Relaxed surfaces of Sr6O5 (P-1)

Miller indices refer to the conventional cell with roughly a = 7.4 Å, b = 11.6 Å, c = 13.3 Å, alpha = 100.0°, beta = 82.1°, gamma = 108.4°. A slab's termination, or an adsorbate's site, needn't be the most stable one. Unless it was free, the lattice is the bulk crystal's, which may come from another functional.

A (001) slab with Sr2O2 beyond the crystal's formula (O92Sr110), relaxed in r2SCAN+rVV10:
202
Lattice="11.613 0 0 -4.62 13.9555 0 0 0 41.3001" pbc="T T F"
Sr -1.019 9.353 7.538
O -1.143 9.315 9.936
Sr 0.228 0.056 10.119
Sr 6.747 2.28 10.12
Sr -0.911 3.603 10.102
Sr 3.276 12.665 10.093
Sr 5.725 5.889 10.217
Sr -2.303 7.026 10.212
Sr 1.249 8.094 10.246
Sr 4.6 9.183 10.195
Sr 8.15 10.423 10.217
Sr 3.481 1.174 10.286
Sr 2.389 4.667 10.261
Sr -0.013 11.703 10.252
O 5.769 0 10.385
O 1.214 2.346 10.37
O 4.629 3.493 10.4
O 0.051 5.829 10.421
O 3.498 6.962 10.415
O 6.972 8.141 10.417
O 2.321 10.435 10.425
O -2.28 12.805 10.429
O 0 0.004 12.775
Sr 5.814 0.003 12.832
O 3.486 1.166 12.831
Sr 9.286 1.167 12.797
Sr 1.167 2.345 12.822
O 6.961 2.321 12.799
O -1.147 3.495 12.809
Sr 4.656 3.5 12.846
Sr 8.141 4.605 12.832
O 2.344 4.659 12.831
Sr 0.02 5.812 12.834
O 5.821 5.81 12.821
O -2.292 7.003 12.762
Sr 6.964 8.144 12.822
O 1.149 8.151 12.822
Sr -1.126 9.317 12.797
O 4.652 9.304 12.817
O -3.445 10.458 12.784
Sr 2.343 10.46 12.837
O 0 11.606 12.806
Sr 5.792 11.645 12.829
Sr -2.305 12.787 12.844
O 3.493 12.789 12.812
Sr 3.491 6.976 12.86
Sr 0.007 0.012 15.293
Sr -2.307 6.983 15.284
O -1.14 9.318 15.338
Sr 3.479 1.163 15.4
O 9.279 1.167 15.374
O 1.175 2.34 15.399
Sr 6.956 2.308 15.369
Sr -1.147 3.487 15.399
O 4.652 3.492 15.445
O 8.133 4.64 15.354
Sr 2.338 4.66 15.379
O 0.022 5.815 15.44
Sr 5.823 5.82 15.396
O 3.493 6.978 15.414
Sr 1.166 8.14 15.403
O 6.972 8.145 15.435
Sr 4.647 9.292 15.374
O 2.337 10.469 15.448
Sr 8.147 10.464 15.389
Sr 0.028 11.641 15.364
O 5.821 11.623 15.353
O -2.288 12.789 15.439
Sr 3.505 12.798 15.389
O 1.183 13.951 15.406
Sr 1.208 2.406 17.891
Sr 8.101 4.583 17.86
Sr 3.491 6.967 17.899
Sr -1.106 9.387 17.871
Sr 5.791 11.562 17.858
Sr 1.179 13.942 17.894
O 3.507 1.174 18.007
Sr 9.26 1.165 18.023
O 6.963 2.311 17.976
Sr 4.637 3.5 18.018
O 10.449 3.486 17.992
O 2.338 4.666 18.008
Sr 0.055 5.805 18.04
O 5.804 5.805 17.996
Sr 6.953 8.143 18.022
O 1.19 8.156 18
O 4.651 9.293 17.984
Sr 2.326 10.479 18.016
O 8.146 10.466 17.984
O 0.025 11.639 17.997
Sr -2.254 12.782 18.038
O 3.493 12.787 17.99
Sr 6.958 2.318 20.511
Sr 4.649 9.299 20.514
O 9.291 1.165 20.641
O 4.634 3.498 20.618
Sr 10.437 3.495 20.64
Sr 1.174 8.147 20.648
O 2.321 10.479 20.618
Sr 8.131 10.472 20.638
Sr 3.489 1.164 20.652
Sr 2.332 4.655 20.65
O 0.029 5.813 20.682
Sr 5.839 5.816 20.66
O 6.985 8.145 20.659
Sr 0.021 11.633 20.65
O -2.278 12.787 20.682
Sr 3.525 12.794 20.663
Sr 0.014 0.012 20.787
Sr -2.295 6.992 20.789
O 0.012 0.017 23.316
O 3.473 1.155 23.3
Sr 9.324 1.167 23.278
O -1.141 3.506 23.305
Sr 4.608 3.506 23.26
O 2.325 4.645 23.292
Sr 0.026 5.811 23.282
O 5.827 5.824 23.308
O -2.3 7 23.324
O 1.156 8.137 23.293
Sr 7.016 8.146 23.277
O -3.451 10.48 23.31
Sr 2.297 10.484 23.263
O 0.018 11.627 23.303
Sr -2.283 12.787 23.284
O 3.51 12.8 23.316
Sr 1.172 2.343 23.401
Sr 8.175 4.728 23.44
Sr 3.455 6.905 23.409
Sr -1.136 9.324 23.406
Sr 5.865 11.704 23.442
Sr 1.149 13.88 23.429
Sr 0.016 0.019 25.926
Sr 3.497 1.171 25.898
O 9.304 1.166 25.865
O 1.17 2.333 25.886
O 4.641 3.496 25.86
Sr 10.453 3.491 25.904
Sr 2.325 4.651 25.921
O 8.143 4.671 25.946
O 0.011 5.818 25.855
Sr 5.81 5.824 25.901
Sr -2.293 7.003 25.931
O 3.488 6.971 25.901
Sr 1.184 8.147 25.9
O 6.997 8.144 25.926
O -1.14 9.315 25.895
Sr -3.462 10.468 25.911
O 2.331 10.478 25.861
Sr 0.015 11.625 25.936
O 5.835 11.643 25.948
O -2.294 12.797 25.853
Sr 3.509 12.802 25.911
Sr 6.97 2.328 26.017
Sr 4.656 9.299 26.007
O 1.183 13.948 25.962
Sr 1.172 2.335 28.44
O 0.011 0.007 28.483
O 3.514 1.16 28.478
Sr 9.313 1.167 28.478
O 6.955 2.308 28.539
O -1.158 3.501 28.479
Sr 4.643 3.499 28.466
O 2.319 4.652 28.469
Sr 8.135 4.705 28.469
Sr 0.007 5.811 28.454
O 5.81 5.815 28.491
O -2.298 6.99 28.501
Sr 3.496 6.966 28.478
O 1.177 8.145 28.469
Sr 6.991 8.144 28.503
Sr -1.15 9.308 28.469
O 4.663 9.307 28.525
O -3.45 10.477 28.488
Sr 2.348 10.479 28.457
Sr 5.864 11.622 28.471
O 0.043 11.66 28.495
Sr -2.3 12.806 28.463
O 3.488 12.809 28.516
Sr 1.169 13.95 28.503
O 9.304 1.169 30.883
O 1.165 2.349 30.885
O 4.612 3.482 30.879
O 0.034 5.818 30.9
O 3.449 6.964 30.93
O -1.106 9.31 30.915
O 2.323 10.461 30.871
O -2.278 12.832 30.876
Sr 2.274 4.643 31.04
Sr 1.182 8.137 31.014
Sr 0.056 11.563 31.048
Sr 0.063 0.127 31.105
Sr 3.414 1.217 31.054
Sr 6.966 2.285 31.088
Sr -1.062 3.422 31.083
Sr 3.506 12.844 31.083
Sr 5.574 5.707 31.199
Sr -2.084 7.031 31.18
Sr 4.435 9.255 31.181
Sr -3.233 10.602 31.207
O 1.186 13.952 31.364
Sr 1.062 13.914 33.762

A (001) slab with Sr2O2 beyond the crystal's formula (O47Sr56), relaxed in r2SCAN+rVV10:
103
Lattice="7.3502 0 0 3.6497 11.0246 0 0 0 41.5513" pbc="T T F"
Sr 9.167 9.187 7.779
O 9.163 9.185 10.165
Sr 3.691 0.194 10.327
Sr 7.326 0.196 10.325
Sr 3.639 7.158 10.335
Sr 7.354 7.152 10.326
Sr 3.665 3.679 10.374
Sr 7.34 3.676 10.386
O 1.833 1.885 10.54
O 5.498 5.468 10.546
O 5.504 1.886 10.562
O 1.824 5.467 10.568
Sr 9.16 9.182 12.818
O 3.651 7.361 12.918
O 7.339 7.354 12.912
O 7.33 11.015 12.915
O 10.992 11.014 12.891
Sr 1.838 1.853 12.97
Sr 5.497 1.868 12.978
O 3.664 3.678 12.978
O 7.34 3.673 12.986
Sr 1.824 5.489 12.985
Sr 5.499 5.502 12.979
Sr 5.501 9.179 12.963
Sr 7.333 -0.001 15.407
O 5.496 1.848 15.542
Sr 3.658 3.686 15.515
Sr 7.341 3.668 15.545
Sr 7.351 7.341 15.481
Sr 3.644 7.363 15.503
O 5.497 9.178 15.484
O 9.159 9.179 15.49
Sr 7.334 11.02 15.513
O 1.839 1.844 15.563
O 1.826 5.514 15.551
O 5.496 5.517 15.569
Sr 5.443 1.899 18.021
Sr 1.834 5.508 18.027
Sr 5.544 9.13 17.981
O 3.655 3.685 18.139
O 7.337 3.697 18.14
Sr 5.484 5.508 18.139
O 3.659 7.341 18.114
O 7.344 7.342 18.102
Sr 9.154 9.157 18.143
O 7.325 11.012 18.117
Sr 1.858 1.872 18.164
Sr 7.333 7.337 20.635
O 5.484 5.503 20.743
O 1.843 1.85 20.809
Sr 3.663 3.676 20.776
Sr 7.338 3.676 20.776
Sr 3.664 7.373 20.787
O 9.163 9.189 20.776
Sr 7.313 11.005 20.765
Sr 7.344 0.016 20.916
O 3.668 0.012 23.437
O 7.333 0.011 23.45
Sr 1.843 1.845 23.412
O 3.672 3.668 23.412
O 7.34 3.656 23.411
Sr 5.469 5.481 23.388
O 3.651 7.366 23.435
Sr 9.173 9.22 23.408
Sr 5.493 1.845 23.524
Sr 1.884 5.454 23.531
Sr 5.433 9.248 23.571
O 1.831 1.836 25.982
O 5.501 1.839 26.001
Sr 3.669 3.667 26.036
Sr 7.336 3.685 26.006
O 1.83 5.505 26.01
O 5.488 5.509 25.988
Sr 3.643 7.357 26.038
Sr 7.332 11.014 26.048
Sr 7.326 0.012 26.071
Sr 7.344 7.354 26.144
O 5.479 9.2 26.068
O 9.168 9.199 26.062
O 7.338 -0.001 28.639
Sr 1.828 1.851 28.572
Sr 5.503 1.864 28.566
O 3.663 3.675 28.574
O 7.337 3.68 28.565
Sr 1.83 5.485 28.573
Sr 5.489 5.5 28.581
O 3.646 7.362 28.636
Sr 5.476 9.198 28.588
O 7.325 11.017 28.633
O 7.335 7.364 28.66
Sr 9.167 9.195 28.734
O 1.828 1.885 31.005
O 5.503 1.886 30.984
O 1.823 5.467 30.989
O 5.493 5.468 31.011
Sr 3.688 0.195 31.216
Sr 7.323 0.201 31.225
Sr 3.662 3.674 31.177
Sr 7.337 3.677 31.165
Sr 3.635 7.159 31.224
Sr 7.351 7.157 31.226
O 9.163 9.192 31.386
Sr 9.16 9.19 33.773

A (001) slab with O2 beyond the crystal's formula (O92Sr108), relaxed in r2SCAN+rVV10:
200
Lattice="11.613 0 0 -4.62 13.9555 0 0 0 36.3608" pbc="T T F"
Sr 3.347 12.847 7.457
Sr 0.045 0.094 7.719
Sr 6.893 2.241 7.717
Sr -1.048 3.465 7.68
Sr 5.703 5.867 7.718
Sr -2.255 7.08 7.713
Sr 4.592 9.222 7.722
Sr -3.348 10.427 7.676
Sr 3.461 1.171 7.754
O 9.277 1.202 7.846
Sr 2.332 4.658 7.776
Sr 1.166 8.136 7.756
Sr 0.01 11.633 7.772
O 5.777 0.004 7.867
O 1.17 2.338 7.884
O 4.622 3.494 7.909
O 0.023 5.823 7.894
O 3.479 6.983 7.893
O 6.978 8.148 7.898
O -1.135 9.307 7.888
O 2.307 10.461 7.865
O -2.295 12.798 7.911
O 0.01 0 10.297
Sr 5.722 0.033 10.332
O 3.471 1.173 10.342
Sr 9.309 1.227 10.267
Sr 1.181 2.348 10.34
O 6.96 2.345 10.31
O -1.16 3.504 10.318
Sr 4.653 3.505 10.338
O 2.33 4.66 10.336
Sr 0.004 5.81 10.323
O 5.819 5.812 10.324
Sr 3.484 6.971 10.35
O 9.301 6.969 10.299
O 1.172 8.138 10.338
Sr 6.979 8.133 10.309
Sr -1.14 9.317 10.342
O 4.662 9.295 10.32
Sr 2.321 10.418 10.307
O -3.457 10.465 10.326
O 0.014 11.631 10.331
Sr -2.305 12.789 10.33
Sr 8.128 4.65 10.375
Sr 5.911 11.568 10.389
Sr 11.602 0.017 12.809
Sr -2.302 6.99 12.817
O 5.791 0.006 12.942
Sr 3.467 1.165 12.927
O 1.166 2.345 12.918
Sr 6.96 2.298 12.878
Sr -1.151 3.491 12.922
O 8.129 4.645 12.882
Sr 2.334 4.665 12.888
Sr 5.816 5.823 12.91
O 3.494 6.976 12.927
Sr 1.168 8.137 12.922
O -1.133 9.315 12.919
Sr 4.643 9.292 12.886
Sr -3.444 10.46 12.936
Sr 0.041 11.645 12.881
O 5.829 11.614 12.898
O 9.283 1.178 12.964
O 4.646 3.494 12.961
O 0.02 5.815 12.957
O 6.975 8.144 12.952
O 2.339 10.462 12.975
O -2.289 12.79 12.957
Sr 3.509 12.804 13.019
Sr 1.204 2.411 15.411
Sr 8.096 4.581 15.38
Sr 3.491 6.966 15.416
Sr -1.096 9.387 15.413
Sr 5.807 11.55 15.401
Sr 1.164 13.953 15.432
O 3.5 1.178 15.535
O 6.958 2.313 15.511
Sr 4.636 3.502 15.535
O 10.453 3.492 15.526
O 2.337 4.667 15.532
O 5.803 5.805 15.517
O 1.196 8.149 15.535
Sr 6.951 8.137 15.544
O 4.651 9.292 15.511
O 8.146 10.467 15.524
O 0.028 11.645 15.537
O 3.487 12.784 15.546
Sr 9.265 1.181 15.562
Sr 0.056 5.805 15.564
Sr 2.322 10.468 15.552
Sr -2.253 12.783 15.56
Sr 6.956 2.322 18.044
Sr 4.649 9.296 18.042
O 4.632 3.5 18.145
Sr 3.482 1.171 18.178
O 9.294 1.171 18.184
Sr 10.44 3.499 18.175
Sr 2.332 4.655 18.18
O 0.031 5.811 18.216
Sr 5.836 5.812 18.186
Sr 1.181 8.139 18.183
O 6.982 8.14 18.176
O 2.321 10.473 18.151
Sr 8.134 10.47 18.17
Sr 0.021 11.633 18.18
O -2.278 12.793 18.21
Sr 3.522 12.797 18.191
Sr 0.014 0.015 18.319
Sr -2.293 6.989 18.316
O 0.012 0.019 20.85
O 3.467 1.162 20.826
Sr 9.325 1.174 20.817
O -1.14 3.506 20.844
Sr 4.607 3.506 20.796
O 2.326 4.644 20.829
Sr 0.027 5.809 20.826
O 5.823 5.819 20.835
O -2.295 6.998 20.85
O 1.163 8.133 20.826
Sr 7.011 8.13 20.799
O -3.444 10.482 20.815
Sr 2.296 10.483 20.801
O 0.015 11.621 20.824
Sr -2.279 12.798 20.809
O 3.51 12.799 20.837
Sr 1.172 2.345 20.944
Sr -1.121 9.313 20.928
Sr 1.139 13.88 20.948
Sr 8.18 4.73 20.981
Sr 3.459 6.9 20.95
Sr 5.849 11.717 20.96
Sr 8.147 10.462 23.341
Sr 3.495 1.174 23.439
O 9.302 1.167 23.409
O 1.169 2.335 23.434
O 4.643 3.496 23.404
O 0.017 5.817 23.4
Sr 5.814 5.819 23.439
O 3.497 6.966 23.443
Sr 1.196 8.146 23.434
O 6.993 8.133 23.397
O -1.128 9.304 23.419
O 2.332 10.477 23.404
O -2.296 12.804 23.386
Sr 3.487 12.807 23.425
O 1.176 13.951 23.442
Sr 0.02 0.019 23.475
Sr 6.965 2.321 23.544
Sr -1.153 3.488 23.45
Sr 2.329 4.646 23.472
O 8.147 4.666 23.479
Sr -2.297 7.013 23.482
Sr 0.002 11.622 23.48
O 5.827 11.652 23.463
Sr 4.674 9.294 23.552
O 0.001 0.016 26.04
O 3.491 1.173 26.022
Sr 1.179 2.339 26.011
O -1.156 3.499 26.037
Sr 4.659 3.501 26.037
O 2.333 4.651 26.024
Sr 8.148 4.661 25.985
Sr 0.01 5.805 26.022
O 5.823 5.807 26.043
Sr 3.482 6.963 26.021
O 1.192 8.138 26.019
Sr -1.059 9.278 26.028
Sr 2.348 10.478 26.03
O 0.029 11.636 26.029
Sr 5.745 11.699 25.971
O 3.5 12.801 26.035
Sr 1.183 13.949 26.019
Sr 9.297 1.178 26.051
O 6.975 2.341 26.061
O -2.297 6.965 26.051
Sr 6.967 8.084 26.094
O 4.653 9.311 26.064
Sr -2.278 12.848 26.054
O 2.338 10.468 28.45
O 5.798 0.004 28.473
O 9.298 1.163 28.462
O 1.184 2.328 28.468
O 4.64 3.488 28.467
O 0.041 5.817 28.452
O 3.493 6.973 28.476
O 6.999 8.109 28.514
O -1.114 9.306 28.494
O -2.264 12.806 28.496
Sr 0.071 0.089 28.639
Sr 3.497 1.175 28.605
Sr 6.918 2.231 28.647
Sr -1.04 3.444 28.642
Sr 2.331 4.652 28.585
Sr -2.23 7.069 28.644
Sr 1.202 8.14 28.607
Sr 4.618 9.217 28.642
Sr 0.033 11.633 28.589
Sr 5.711 5.846 28.681
Sr 3.391 12.839 28.685
Sr -3.304 10.419 28.904

A (001) slab with Sr2 beyond the crystal's formula (O90Sr110), relaxed in r2SCAN+rVV10:
200
Lattice="11.613 0 0 -4.62 13.9555 0 0 0 41.3001" pbc="T T F"
Sr -1.019 9.349 7.527
O -1.1 9.324 9.97
Sr 0.229 0.094 10.138
Sr 6.751 2.255 10.141
Sr -0.92 3.558 10.132
Sr 5.592 5.732 10.143
Sr 4.424 9.229 10.107
Sr 3.293 12.714 10.14
Sr -2.106 6.95 10.172
Sr -3.319 10.621 10.178
Sr 0.042 11.717 10.248
Sr 3.484 1.172 10.269
Sr 2.333 4.646 10.257
Sr 1.231 8.084 10.26
O 5.782 0.006 10.413
O 1.21 2.346 10.4
O 4.614 3.476 10.409
O 3.472 6.957 10.408
O 2.313 10.459 10.425
O 0.056 5.799 10.454
O -2.269 12.834 10.455
O -2.287 7.012 12.734
O 0.009 0.009 12.778
O 3.489 1.168 12.848
Sr 9.287 1.17 12.816
Sr 1.175 2.341 12.848
O 6.954 2.321 12.798
O -1.143 3.493 12.809
Sr 8.127 4.623 12.809
O 2.339 4.654 12.838
O 5.805 5.811 12.799
O 1.149 8.148 12.818
Sr 6.958 8.145 12.807
Sr -1.127 9.322 12.787
O 4.642 9.294 12.798
O -3.431 10.463 12.755
O 0.009 11.614 12.812
Sr 5.804 11.627 12.805
O 3.492 12.789 12.803
Sr 5.807 0.008 12.855
Sr 4.643 3.487 12.864
Sr 0.033 5.799 12.871
Sr 3.497 6.974 12.852
Sr 2.337 10.464 12.854
Sr -2.285 12.809 12.871
Sr 0.004 0.006 15.297
O 8.131 4.644 15.342
Sr -2.304 6.984 15.273
O -1.139 9.318 15.336
O 5.823 11.618 15.339
Sr 3.48 1.165 15.423
O 9.279 1.166 15.377
O 1.174 2.34 15.409
Sr 6.958 2.314 15.372
Sr -1.152 3.486 15.404
O 4.653 3.493 15.448
Sr 2.341 4.662 15.393
O 0.021 5.813 15.444
Sr 5.822 5.819 15.389
O 3.494 6.979 15.412
Sr 1.168 8.141 15.405
O 6.972 8.146 15.359
Sr 4.646 9.293 15.366
Sr -3.462 10.465 15.382
O 2.338 10.47 15.443
Sr 0.029 11.639 15.375
O -2.287 12.789 15.445
Sr 3.51 12.797 15.391
O 1.186 13.952 15.414
Sr 1.204 2.406 17.9
Sr 8.101 4.587 17.858
Sr 3.492 6.969 17.899
Sr -1.107 9.384 17.872
Sr 5.792 11.561 17.855
Sr 1.183 13.942 17.901
O 3.508 1.174 18.012
Sr 9.26 1.164 18.028
O 6.965 2.314 17.976
Sr 4.639 3.502 18.023
O 10.446 3.487 17.992
O 2.338 4.666 18.007
Sr 0.053 5.806 18.043
O 5.807 5.811 17.984
Sr 6.953 8.144 18.02
O 1.19 8.156 17.996
O 4.656 9.292 17.971
Sr 2.327 10.479 18.017
O 8.142 10.461 17.971
O 0.026 11.638 17.996
Sr -2.255 12.78 18.043
O 3.496 12.786 17.988
Sr 6.959 2.32 20.513
Sr 4.649 9.301 20.508
O 4.636 3.499 20.618
Sr 10.436 3.494 20.641
Sr 1.174 8.147 20.647
O 6.985 8.146 20.645
O 2.323 10.48 20.616
Sr 8.128 10.473 20.638
Sr 3.489 1.164 20.653
O 9.291 1.165 20.655
Sr 2.332 4.655 20.65
O 0.027 5.811 20.682
Sr 5.84 5.817 20.66
Sr 0.021 11.633 20.65
O -2.28 12.786 20.685
Sr 3.528 12.793 20.662
Sr 0.014 0.01 20.792
Sr -2.296 6.991 20.788
O 0.007 0.019 23.329
O 3.473 1.155 23.305
Sr 9.323 1.167 23.281
O -1.143 3.5 23.317
Sr 4.61 3.505 23.257
O 2.325 4.645 23.293
Sr 0.024 5.808 23.277
O 5.83 5.824 23.308
O -2.302 6.997 23.324
O 1.155 8.137 23.288
Sr 7.016 8.147 23.272
O -3.453 10.481 23.312
Sr 2.298 10.487 23.257
O 0.017 11.628 23.304
Sr -2.284 12.787 23.283
O 3.514 12.806 23.329
Sr 1.171 2.341 23.401
Sr 8.175 4.724 23.442
Sr 3.459 6.905 23.401
Sr -1.14 9.324 23.399
Sr 5.864 11.705 23.445
Sr 1.15 13.882 23.428
Sr 0.017 0.018 25.934
Sr 3.495 1.17 25.895
O 9.304 1.165 25.942
O 1.169 2.332 25.888
O 4.642 3.497 25.856
Sr 10.454 3.492 25.911
Sr 2.322 4.649 25.907
O 0.01 5.818 25.852
Sr 5.815 5.824 25.896
Sr -2.295 6.997 25.928
O 3.489 6.971 25.891
Sr 1.183 8.146 25.877
O 6.997 8.145 25.923
O -1.143 9.314 25.886
O 2.33 10.477 25.855
Sr 8.146 10.47 25.91
Sr 0.014 11.627 25.925
O -2.295 12.796 25.857
Sr 3.505 12.801 25.918
Sr 6.967 2.327 26.028
O 8.145 4.667 25.958
Sr 4.659 9.305 26.003
O 5.833 11.648 25.961
O 1.182 13.948 25.965
Sr 1.166 2.337 28.448
Sr 4.63 3.512 28.429
Sr 0.02 5.823 28.436
Sr -1.144 9.303 28.445
Sr 2.328 10.457 28.429
Sr -2.294 12.802 28.446
O 0.021 0.017 28.502
O 3.514 1.163 28.482
Sr 9.318 1.165 28.493
O -1.142 3.5 28.501
O 2.324 4.656 28.462
Sr 8.149 4.688 28.491
O 5.806 5.818 28.491
O -2.291 6.99 28.502
Sr 3.488 6.97 28.452
O 1.174 8.143 28.452
Sr 6.989 8.141 28.484
O 4.654 9.302 28.522
O -3.449 10.477 28.497
Sr 5.852 11.64 28.495
O 0.034 11.652 28.488
O 3.474 12.804 28.545
Sr 1.17 13.945 28.513
O 6.95 2.299 28.566
O 4.607 3.512 30.846
O 2.312 10.433 30.845
O 1.191 2.354 30.892
O 0.049 5.835 30.891
O 3.453 6.964 30.9
O -1.119 9.304 30.887
O -2.27 12.808 30.875
Sr 3.432 1.227 31.04
Sr 2.33 4.665 31.043
Sr 1.179 8.139 31.031
Sr 6.77 2.361 31.128
Sr 0.001 11.549 31.052
Sr 3.362 12.645 31.122
Sr 0.239 0.082 31.193
Sr -0.929 3.579 31.157
Sr 5.583 5.752 31.168
Sr -2.088 7.056 31.159
Sr 4.434 9.217 31.163
Sr -3.25 10.553 31.16
O 1.143 13.942 31.33
Sr 1.062 13.917 33.773

A (001) slab with Sr6O3 beyond the crystal's formula (O43Sr54), relaxed in r2SCAN+rVV10:
97
Lattice="7.3502 0 0 3.6497 11.0246 0 0 0 36.3608" pbc="T T F"
Sr 0.09 0.146 7.672
Sr 3.576 0.148 7.673
Sr 3.666 7.146 7.676
Sr 7.331 7.14 7.659
Sr 3.606 3.745 7.76
Sr 7.398 3.739 7.773
O 1.833 1.884 7.918
O 1.824 5.484 7.924
O 5.5 5.484 7.939
O 3.668 0.022 10.298
O 7.351 0.022 10.276
O 3.668 3.672 10.337
O 7.336 3.667 10.345
O 3.659 7.337 10.333
O 7.334 7.33 10.33
Sr 5.502 9.16 10.349
Sr 9.157 9.181 10.339
Sr 5.495 1.85 10.408
Sr 1.838 1.86 10.374
Sr 5.5 5.503 10.383
Sr 9.174 5.526 10.386
Sr 0.006 0.002 12.82
O 5.497 1.848 12.901
Sr 3.654 3.692 12.917
Sr 7.345 3.673 12.947
O 1.826 5.51 12.939
Sr 7.34 7.332 12.903
Sr 3.656 7.355 12.924
O 5.5 9.178 12.875
O 9.159 9.182 12.897
Sr 7.321 11.023 12.931
O 1.84 1.85 12.957
O 5.497 5.509 12.972
Sr 5.445 1.899 15.418
Sr 1.834 5.507 15.435
Sr 5.543 9.129 15.395
O 3.657 3.685 15.526
O 7.337 3.696 15.529
O 3.66 7.337 15.516
O 7.343 7.339 15.503
O 7.325 11.017 15.508
Sr 1.857 1.876 15.575
Sr 5.484 5.503 15.55
Sr 9.155 9.16 15.556
Sr 7.334 7.336 18.041
O 5.483 5.499 18.149
O 1.844 1.854 18.212
Sr 3.663 3.676 18.18
Sr 7.338 3.676 18.18
Sr 3.663 7.37 18.191
O 9.163 9.189 18.18
Sr 7.313 11.008 18.17
Sr 7.343 0.017 18.319
O 3.666 0.016 20.845
Sr 1.843 1.85 20.811
O 3.67 3.668 20.835
O 7.34 3.657 20.832
Sr 5.47 5.477 20.785
Sr 9.172 9.218 20.805
O 7.334 0.014 20.858
Sr 5.493 1.845 20.926
Sr 1.882 5.454 20.942
O 3.652 7.361 20.852
Sr 5.433 9.248 20.966
O 1.83 1.844 23.389
O 5.501 1.843 23.422
Sr 3.672 3.661 23.444
Sr 7.332 3.68 23.414
O 5.487 5.503 23.404
Sr 3.656 7.354 23.43
Sr 7.321 11.023 23.437
Sr 7.337 0.021 23.458
O 1.83 5.505 23.46
Sr 7.32 7.351 23.54
O 5.477 9.2 23.486
O 9.167 9.196 23.464
O 3.668 0.016 26.028
O 7.343 0.023 26.031
Sr 1.827 1.85 25.978
Sr 5.503 1.827 25.975
O 3.658 3.681 26.023
O 7.341 3.686 26.016
Sr 1.831 5.503 25.953
Sr 5.489 5.493 25.986
Sr 5.474 9.217 26.011
Sr 9.17 9.197 26.022
O 3.659 7.331 26.062
O 7.326 7.331 26.085
O 1.827 1.869 28.421
O 5.503 1.869 28.437
O 5.493 5.469 28.443
Sr 3.721 3.608 28.601
Sr 7.279 3.614 28.588
Sr 3.661 0.207 28.685
Sr 7.346 0.213 28.702
Sr 3.75 7.205 28.688
Sr 7.237 7.207 28.689
